Relaxed structures from a DFT study of the aqueous cleavage of the Si-O bond of SiH(OH)2-OSiH3 (a cluster model of hydrogen silsesquioxane) by HF with H3O⁺; 3 further explicit waters, its parts already together

They can include metastable forms and fragments. Learned potentials proposed many of the starting structures.

The reactants' complex (1 F, 16 H, 7 O and 2 Si atoms, charge +1, singlet), relaxed in B3LYP-D4 in a continuum of water:
26
pbc="F F F"
O 2.03 -0.562 -1.332
Si 2.156 0.717 -0.288
O 0.997 0.455 0.843
O 1.821 2.124 -1.011
Si 0.788 3.117 -1.835
F -1.906 -0.656 -1.493
O -0.069 -2.152 -1.031
O -2.33 -0.928 2.399
O 0.09 -1.982 1.577
O -1.637 0.719 0.455
H 2.669 -0.689 -2.051
H 3.508 0.784 0.278
H 0.852 -0.452 1.22
H 1.554 4.31 -2.258
H 0.255 2.405 -3.021
H -0.326 3.515 -0.944
H -1.982 0.161 1.22
H -0.897 -1.521 -1.27
H 0.753 -1.626 -1.259
H 0.485 -2.676 2.128
H -2.41 -0.555 3.293
H -3.144 -1.438 2.257
H -0.772 -1.741 1.991
H -0.049 -2.22 -0.021
H -0.647 0.759 0.59
H -1.79 0.13 -0.437

The products' complex (1 F, 16 H, 7 O and 2 Si atoms, charge +1, singlet), relaxed in B3LYP-D4 in a continuum of water:
26
pbc="F F F"
O 0.137 -1.718 -0.437
Si 1.745 -1.508 -0.262
O 2.221 0.021 -0.565
O -1.475 -0.257 1.183
Si -2.182 -0.772 2.602
F 2.496 -2.485 -1.311
O -0.468 2.004 0.445
O 1.88 1.978 1.455
O -1.024 -0.85 -2.687
O 0.341 1.405 -1.952
H -0.311 -1.481 -1.297
H 2.155 -1.908 1.082
H 1.659 0.581 -1.163
H -2.843 0.421 3.174
H -1.156 -1.295 3.535
H -3.177 -1.835 2.321
H -0.922 1.153 0.77
H -0.233 1.842 -0.531
H 0.482 2.09 -2.624
H -0.931 -0.886 0.644
H 1.927 1.632 2.36
H 0.443 2.044 0.93
H -0.785 -1.3 -3.514
H -1.995 -0.833 -2.672
H 2.225 1.261 0.88
H -0.209 0.697 -2.367

An intermediate (1 F, 16 H, 7 O and 2 Si atoms, charge +1, singlet), relaxed in B3LYP-D4 in a continuum of water:
26
pbc="F F F"
O 0.207 0.075 1.706
Si -0.741 1.339 1.12
O -1.116 0.227 -0.42
O -0.019 2.365 0.05
Si 0.888 3.74 0.105
F -0.452 2.31 2.485
O -2.214 -2.245 0.009
O 0.207 -2.402 1.032
O 1.822 -2.505 -0.914
O 0.943 -0.184 -2.091
H -2.966 -2.335 0.618
H -2.194 1.323 1.329
H -1.589 -0.631 -0.28
H 2.106 3.533 0.927
H 0.105 4.869 0.664
H 1.284 4.058 -1.286
H 1.693 -3.266 -1.503
H -2.449 -2.763 -0.779
H 0.615 0.241 2.571
H -0.721 -2.509 0.661
H -0.366 0.063 -1.059
H 0.248 -1.421 1.325
H 0.868 -2.499 0.232
H 1.572 -1.709 -1.443
H 1.582 0.546 -2.031
H 0.686 -0.22 -3.028

An intermediate (1 F, 16 H, 7 O and 2 Si atoms, charge +1, singlet), relaxed in B3LYP-D4 in a continuum of water:
26
pbc="F F F"
O 1.07 -0.385 0.79
Si 1.81 0.735 -0.285
O 2.465 0.14 -1.683
O 0.165 0.712 -1.229
Si -0.229 -0.106 -2.661
F 3.231 0.674 0.612
O 2.144 -1.387 2.869
O -1.105 -1.551 0.478
O -1.605 2.044 -0.08
O -3.249 0.097 0.867
H 0.128 -0.854 0.656
H 1.576 2.16 -0.028
H 3.404 -0.094 -1.649
H -1.7 0.014 -2.763
H 0.176 -1.519 -2.551
H 0.419 0.556 -3.811
H -0.598 1.283 -0.774
H 1.555 -0.759 1.619
H 2.43 -0.712 3.505
H 2.946 -1.898 2.668
H -1.169 -2.303 1.088
H -1.899 -0.988 0.657
H -2.29 1.413 0.257
H -2.07 2.659 -0.67
H -3.57 0.197 1.778
H -4.035 -0.128 0.341

An intermediate (1 F, 16 H, 7 O and 2 Si atoms, charge +1, singlet), relaxed in B3LYP-D4 in a continuum of water:
26
pbc="F F F"
O -0.275 1.715 -1.254
Si -0.261 0.248 -2.046
O 0.96 -0.808 -1.637
O -1.161 -0.434 -0.365
Si -2.024 -1.884 -0.232
F 0.449 0.818 -3.459
O 1.219 0.337 2.185
O 1.831 2.177 0.541
O -1.342 0.953 1.893
O 1.425 -1.802 0.846
H 1.328 -0.564 1.673
H -1.458 -0.283 -2.71
H 1.703 -0.839 -2.259
H -3.413 -1.675 -0.694
H -1.332 -2.865 -1.089
H -1.999 -2.271 1.194
H -1.475 1.913 1.826
H -0.112 2.474 -1.837
H -1.211 0.177 0.428
H 1.566 1.075 1.546
H -2.039 0.63 2.487
H 1.113 2.047 -0.122
H 2.661 2.045 0.055
H 1.309 -1.494 -0.089
H 0.234 0.518 2.234
H 2.305 -2.207 0.887

An intermediate (1 F, 16 H, 7 O and 2 Si atoms, charge +1, singlet), relaxed in B3LYP-D4 in a continuum of water:
26
pbc="F F F"
O 1.468 -0.937 0.589
Si 1.963 0.253 -0.534
O 1.784 1.869 -0.091
O 0.312 0.231 -1.209
Si -0.104 -0.192 -2.753
F 3.55 0.205 0.161
O -0.278 2.765 1.453
O -0.435 -2.49 0.598
O -1.621 0.988 0.257
O -2.427 -1.147 1.618
H -1.243 -2.016 0.984
H 2.541 -0.126 -1.845
H 2.589 2.235 0.307
H 0.518 0.718 -3.747
H -1.58 -0.09 -2.844
H 0.313 -1.584 -3.054
H -0.849 0.636 -0.338
H 2.159 -1.236 1.201
H 0.541 2.51 0.955
H -0.082 2.588 2.387
H -0.657 -2.774 -0.306
H 0.392 -1.792 0.557
H -1.947 0.232 0.828
H -1.181 1.714 0.851
H -3.322 -1.452 1.386
H -2.404 -1.108 2.589
